Relaxed structures: P63/mmc Hf2S(0001) on Fm-3m Yb(111)

4 cells of Hf2S(0001) on 3 of Yb(111), with [2-1-10] along [1-21]; the film is strained by −2.7% and −2.7% in the plane and +1.6% along its normal. The learned potential PET-MAD placed the film on the substrate, for up to three pairs of terminations. DFT then relaxed up to 6 Å on each side of the interface, with the rest of the substrate held and the rest of the film rigid, and the same atoms of each slab alone.

The interface (16 Hf, 8 S and 12 Yb atoms), relaxed in r2SCAN+rVV10:
36
Lattice="0 6.5518 0 -5.674 -3.2759 0 0 0 35.84" pbc="T T F"
Yb -3.784 0.013 7.028
Yb -0.001 0.013 7.028
Yb -1.893 3.289 7.028
Yb -3.781 -2.18 10.188
Yb -5.672 1.096 10.188
Yb -1.889 1.096 10.188
Yb -5.601 -1.132 13.236
Yb -1.888 -1.044 13.239
Yb -3.823 2.13 13.236
Yb -1.874 3.243 15.987
Yb -5.666 3.238 16.459
Yb -3.776 -0.039 16.609
S -4.742 -1.702 18.456
S -1.861 -0.042 18.456
S -4.742 1.621 18.456
S -1.893 3.234 18.585
Hf -5.666 -0.043 20.194
Hf -2.843 1.586 20.194
Hf -2.842 4.88 20.194
Hf 0 6.509 20.195
Hf -3.784 -0.043 22.579
Hf -0.946 1.594 22.579
Hf -3.785 3.233 22.579
Hf -0.946 4.872 22.579
S -4.73 -1.682 24.396
S -1.893 -0.044 24.396
S -4.73 1.594 24.396
S -1.893 3.232 24.396
Hf -3.783 -0.042 26.179
Hf -0.946 1.596 26.179
Hf -3.783 3.234 26.179
Hf -0.946 4.872 26.179
Hf -2.838 1.591 28.524
Hf -0.001 3.229 28.524
Hf -2.838 4.867 28.524
Hf -0.001 6.505 28.524

The strained slab of P63/mmc Hf2S(0001) alone (16 Hf and 8 S atoms), relaxed in r2SCAN+rVV10:
24
Lattice="0 6.5518 0 -5.674 -3.2759 0 0 0 23.04" pbc="T T F"
S -4.738 -1.68 6.501
S -1.901 -0.042 6.501
S -4.738 1.596 6.501
S -1.901 3.233 6.501
Hf -2.847 1.592 8.076
Hf -0.01 3.23 8.075
Hf -2.847 4.868 8.075
Hf -0.01 6.506 8.075
Hf -3.793 -0.047 10.574
Hf -0.956 1.591 10.575
Hf -3.793 3.229 10.575
Hf -0.956 4.867 10.574
S -4.74 -1.687 12.367
S -1.903 -0.049 12.367
S -4.74 1.589 12.367
S -1.903 3.227 12.367
Hf -3.792 -0.047 14.15
Hf -0.955 1.591 14.15
Hf -3.792 3.229 14.15
Hf -0.955 4.867 14.15
Hf -2.848 1.586 16.495
Hf -0.011 3.224 16.495
Hf -2.848 4.862 16.495
Hf -0.011 6.5 16.495

The interface (16 Hf, 8 S and 12 Yb atoms), relaxed in r2SCAN+rVV10:
36
Lattice="0 6.5518 0 -5.674 -3.2759 0 0 0 35.84" pbc="T T F"
Yb -3.784 0.013 6.634
Yb -0.001 0.013 6.634
Yb -1.893 3.289 6.634
Yb -3.781 -2.18 9.794
Yb -5.672 1.096 9.794
Yb -1.889 1.096 9.794
Yb -1.887 -1.089 12.848
Yb -3.779 2.171 12.846
Yb -5.655 -1.099 12.851
Yb -1.887 3.261 15.886
Yb -3.771 -0.009 15.998
Yb -5.664 3.264 15.96
Hf -4.743 -1.692 18.844
Hf -1.788 0.022 18.844
Hf -4.737 1.725 18.844
Hf -1.859 3.303 18.953
Hf -3.755 0.02 21.208
Hf -0.913 1.653 21.261
Hf -3.762 3.297 21.261
Hf -0.912 4.946 21.263
S -2.813 -1.607 23.035
S -5.636 0.023 23.035
S -2.813 1.652 23.035
S -5.645 -3.252 23.051
Hf -3.754 0.022 24.837
Hf -0.917 1.66 24.837
Hf -3.754 3.298 24.837
Hf -0.917 4.936 24.837
Hf -4.704 -1.618 27.263
Hf -1.867 0.02 27.263
Hf -4.704 1.658 27.263
Hf -1.867 3.296 27.263
S -5.655 -3.26 28.848
S -2.818 -1.622 28.848
S -5.655 0.016 28.848
S -2.818 1.654 28.848

The strained slab of P63/mmc Hf2S(0001) alone (16 Hf and 8 S atoms), relaxed in r2SCAN+rVV10:
24
Lattice="0 6.5518 0 -5.674 -3.2759 0 0 0 23.04" pbc="T T F"
Hf -4.711 -1.62 6.536
Hf -1.874 0.018 6.536
Hf -4.711 1.656 6.536
Hf -1.874 3.294 6.536
Hf -3.763 0.022 8.885
Hf -0.926 1.66 8.885
Hf -3.763 3.298 8.885
Hf -0.926 4.936 8.885
S -5.654 -3.254 10.685
S -2.817 -1.616 10.685
S -5.654 0.022 10.685
S -2.817 1.66 10.685
Hf -3.764 0.021 12.483
Hf -0.927 1.659 12.483
Hf -3.764 3.297 12.483
Hf -0.927 4.935 12.483
Hf -4.714 -1.619 14.908
Hf -1.877 0.019 14.908
Hf -4.714 1.657 14.908
Hf -1.877 3.295 14.908
S -5.665 -3.261 16.493
S -2.828 -1.623 16.493
S -5.665 0.015 16.493
S -2.828 1.653 16.493
